Relaxed surfaces of ZnGeN2 (I-42d)

Miller indices refer to the conventional cell with roughly a = 4.5 Å, c = 8.8 Å. A slab's termination, or an adsorbate's site, needn't be the most stable one. Unless it was free, the lattice is the bulk crystal's, which may come from another functional.

A (110) slab (8 Ge, 16 N and 8 Zn atoms), relaxed in r2SCAN:
32
Lattice="5.4283 0 0 -1.6113 5.1836 0 0 0 25.4134" pbc="T T F"
N -0.738 4.473 6.876
Zn 2.558 0.1 7.211
N 2.883 2.012 7.192
Ge 4.5 2.791 7.306
N 0.167 1.974 8.553
Zn 3.819 5.164 8.599
Ge 1.923 2.584 8.667
N 1.947 4.436 8.788
N 2.733 1.842 10.195
Zn 4.628 2.562 10.318
Ge 1.12 5.164 10.299
N -0.653 4.589 10.382
N 2.062 4.596 11.8
Zn 1.924 2.569 11.905
Ge -1.591 5.15 11.891
N 0.032 1.828 12.01
N -0.774 4.42 13.404
Ge -0.785 2.559 13.522
Zn 1.118 5.161 13.508
N 2.868 2.004 13.614
N 0.153 1.998 15.031
Ge 1.925 2.572 15.115
Zn 3.822 5.153 15.095
N 1.927 4.434 15.218
N 2.753 1.845 16.625
Ge 1.117 5.176 16.746
Zn 4.624 2.572 16.815
N -0.638 4.566 16.86
Ge 5.306 0.199 18.108
Zn 1.752 2.692 18.202
N 2.078 4.604 18.222
N 0.067 1.882 18.537

A (102) slab (14 Ge, 28 N and 14 Zn atoms), relaxed in r2SCAN:
56
Lattice="4.5519 0 0 0 12.6216 0 0 0 23.6023" pbc="T T F"
N 3.458 1.67 6.868
N 3.608 4.707 7.016
N 3.282 11.006 7.022
N 3.453 7.746 7.185
Zn 4.384 9.493 7.245
Zn 4.31 12.599 7.167
Ge 4.359 3.084 7.296
Ge 4.388 6.256 7.387
Ge 2.324 10.99 8.548
Zn 2.298 1.469 8.552
N 1.215 6.324 8.564
Ge 2.293 7.859 8.625
N 1.298 9.396 8.614
N 1.052 3.093 8.669
Zn 2.285 4.642 8.653
N 1.159 12.45 8.709
N 3.417 11.025 10.129
N 3.587 1.443 10.21
N 3.295 7.758 10.217
Zn 0.021 9.377 10.209
Ge 0.032 12.476 10.208
Ge 0.038 2.994 10.263
N 3.457 4.489 10.326
Zn 0.017 6.188 10.287
N 1.174 3.064 11.724
Zn 2.315 1.355 11.803
Ge 2.314 4.524 11.807
N 1.333 6.119 11.801
Ge 2.314 7.714 11.795
Zn 2.315 10.883 11.8
N 1.011 12.43 11.801
N 1.174 9.174 11.878
Zn 0.017 6.05 13.316
N 3.457 7.749 13.276
Ge 0.038 9.245 13.339
Zn 0.021 2.862 13.393
N 3.295 4.48 13.385
N 3.587 10.795 13.392
Ge 0.032 12.384 13.394
N 3.417 1.214 13.474
Zn 2.285 7.596 14.949
N 1.052 9.145 14.933
N 1.159 12.409 14.893
N 1.298 2.843 14.988
Ge 2.293 4.38 14.977
N 1.215 5.914 15.038
Zn 2.298 10.769 15.05
Ge 2.324 1.248 15.054
Ge 4.388 5.983 16.216
Ge 4.359 9.154 16.306
Zn 4.384 2.746 16.358
N 3.453 4.492 16.417
Zn 4.31 12.261 16.435
N 3.282 1.232 16.58
N 3.608 7.531 16.586
N 3.458 10.568 16.734

A (116) slab (16 Ge, 32 N and 16 Zn atoms), relaxed in r2SCAN with the first 32 atoms held:
64
Lattice="6.4373 0 0 0 10.5993 0 0 0 23.6063" pbc="T T F"
Ge 1.609 1.238 9.625
Zn 4.828 1.238 9.625
Ge 0 6.537 9.625
Zn 3.219 6.537 9.625
N 4.724 3.249 9.914
N 3.323 8.549 9.914
N 1.713 3.06 9.999
N 6.333 8.359 9.999
Zn 0 3.605 10.952
Ge 3.219 3.605 10.952
Zn 1.609 8.905 10.952
Ge 4.828 8.905 10.952
N 1.505 0.317 11.241
N 0.104 5.617 11.241
N 4.932 0.128 11.327
N 3.115 5.427 11.327
Ge 0 0.673 12.279
Zn 3.219 0.673 12.279
Ge 1.609 5.973 12.279
Zn 4.828 5.973 12.279
N 3.323 2.685 12.568
N 4.724 7.984 12.568
N 6.333 2.495 12.654
N 1.713 7.795 12.654
Zn 1.609 3.04 13.607
Ge 4.828 3.04 13.607
Zn 0 8.34 13.607
Ge 3.219 8.34 13.607
N 1.505 5.052 13.896
N 0.104 10.352 13.896
N 4.932 4.862 13.982
N 3.115 10.162 13.982
Ge 0.453 1.949 7.006
Ge 1.157 7.248 7.006
Zn 3.064 2 7.232
N 3.346 3.836 7.201
Zn 4.982 7.299 7.232
N 4.701 9.135 7.201
N 6.34 3.614 7.364
N 1.707 8.914 7.364
Zn 1.645 4.274 8.097
Zn 6.402 9.573 8.097
Ge 4.816 4.129 8.21
Ge 3.23 9.429 8.21
N 0.095 0.906 8.603
N 1.515 6.206 8.603
N 3.12 0.67 8.656
N 4.927 5.97 8.656
Ge 1.581 0.111 14.905
Zn 4.845 0.183 14.935
Ge 0.028 5.411 14.905
Zn 3.202 5.483 14.935
N 4.669 2.205 15.324
N 3.377 7.505 15.324
N 1.713 1.858 15.368
N 6.333 7.157 15.368
Zn 6.428 2.462 16.058
Zn 1.618 7.762 16.058
N 0.934 4.232 16.388
N 2.171 4.29 16.366
N 0.675 9.531 16.388
N 5.876 9.589 16.366
Ge 3.138 2.308 16.627
Ge 4.909 7.607 16.627

A (111) slab (14 Ge, 28 N and 14 Zn atoms), relaxed in r2SCAN with the first 21 atoms held:
56
Lattice="6.4373 0 0 -3.2187 9.3159 0 0 0 24.2317" pbc="T T F"
N -0.104 0.434 10.186
Zn 1.609 1.495 10.466
Ge 4.828 1.495 10.466
N -1.713 7.214 10.746
N 1.713 7.142 10.941
Zn 0 8.204 11.221
Ge 3.219 8.204 11.221
N 0.104 4.607 11.501
N 3.115 4.535 11.696
Zn -1.609 5.597 11.976
Ge 1.609 5.597 11.976
N 4.724 2 12.256
N 1.713 1.928 12.451
Zn 0 2.99 12.731
Ge 3.219 2.99 12.731
N 3.323 8.709 13.011
N -0.104 8.637 13.206
Ge 1.609 0.383 13.486
Zn 4.828 0.383 13.486
N 1.505 6.102 13.766
N -1.505 6.03 13.961
N 0.073 1.749 6.877
N 3.12 1.6 7.262
Zn 4.853 2.353 7.529
Ge 1.536 2.334 7.625
Zn -3.167 9.204 7.612
N -1.486 8.293 7.941
N 1.553 8.422 7.862
Ge 0.005 9.302 8.194
N -0.113 5.672 8.682
N 3.293 5.8 8.662
Zn 1.58 6.667 8.657
Ge -1.597 6.729 8.878
N 1.513 3.178 9.263
N 4.928 3.055 9.458
Zn 3.246 4.15 9.637
Ge -0.02 4.162 9.658
N 3.304 0.532 10.055
Ge 0.016 7.094 14.243
Zn 3.192 7.1 14.214
N 3.31 3.501 14.548
N -0.101 3.441 14.784
Zn 1.611 4.497 15.034
Ge 4.802 4.505 15.013
N 1.49 0.9 15.376
N 4.879 0.811 15.638
Ge -0.086 1.817 15.551
Zn 3.225 1.84 15.563
N 0.072 7.593 16.063
Zn -1.67 8.406 16.273
N 3.062 7.546 16.369
N 4.697 4.964 16.805
Zn 0.007 5.805 17.028
Ge 3.109 5.812 16.971
Ge 1.484 8.592 16.977
N 1.649 4.844 17.065
